Relaxed surfaces of Rh3O6Tl (Cmcm)

Miller indices refer to the conventional cell with roughly a = 9.2 Å, b = 5.3 Å, c = 12.5 Å. A slab's termination, or an adsorbate's site, needn't be the most stable one. Unless it was free, the lattice is the bulk crystal's, which may come from another functional.

A (001) slab (24 O, 12 Rh and 4 Tl atoms), relaxed in r2SCAN:
40
Lattice="5.2842 0 0 0.0174 9.1624 0 0 0 27.1416" pbc="T T F"
Tl 0.853 1.536 7.495
O 1.752 0.031 9.384
O 4.42 1.529 9.409
O 1.753 3.03 9.391
O 1.785 6.111 9.399
O 4.416 4.571 9.464
O 4.428 7.642 9.462
Rh 2.644 1.528 10.408
Rh 5.289 3.06 10.413
Rh 2.642 4.59 10.36
Rh 0.036 6.104 10.354
Rh 2.651 7.632 10.35
Rh 0.022 9.155 10.404
O 3.511 3.066 11.346
O 3.539 6.119 11.312
O 3.542 9.144 11.341
O 0.894 1.531 11.373
O 0.897 4.578 11.369
O 0.894 7.625 11.36
Tl 1.765 3.044 13.583
Tl 4.416 7.626 13.559
O 0.888 1.538 15.83
O 3.527 3.044 15.782
O 0.891 4.562 15.8
O 3.545 6.112 15.768
O 0.878 7.647 15.796
O 3.548 9.159 15.773
Rh 2.655 4.573 16.738
Rh 5.295 6.109 16.734
Rh 2.655 7.642 16.729
Rh 5.275 0.009 16.782
Rh 2.669 1.523 16.788
Rh 5.284 3.051 16.791
O 4.419 1.529 17.743
O 1.777 3.061 17.68
O 1.786 6.11 17.732
O 1.782 9.152 17.677
O 4.403 4.612 17.758
O 4.403 7.612 17.751
Tl 3.504 6.117 19.647

A (001) slab (12 O, 6 Rh and 2 Tl atoms, net moment 1.1 μB), relaxed in r2SCAN with the first 7 atoms held:
20
Lattice="5.2842 0 0 2.6334 4.5812 0 0 0 24.9313" pbc="T T F"
Rh 0 0 10.385
Rh 2.633 1.523 10.385
Rh 5.285 3.058 10.385
O 4.395 1.537 11.342
O 1.772 3.053 11.361
O 4.388 4.567 11.361
Tl 3.517 3.054 13.571
Tl 4.402 1.525 7.541
O 3.531 0.018 9.372
O 6.142 1.529 9.372
O 3.526 3.039 9.376
O 4.394 1.538 15.779
O 1.766 3.056 15.777
O 4.388 4.573 15.777
Rh 5.281 0.006 16.764
Rh 2.635 1.526 16.764
Rh 5.282 3.057 16.764
O 3.521 0.004 17.679
O 6.159 1.531 17.679
O 3.515 3.057 17.662
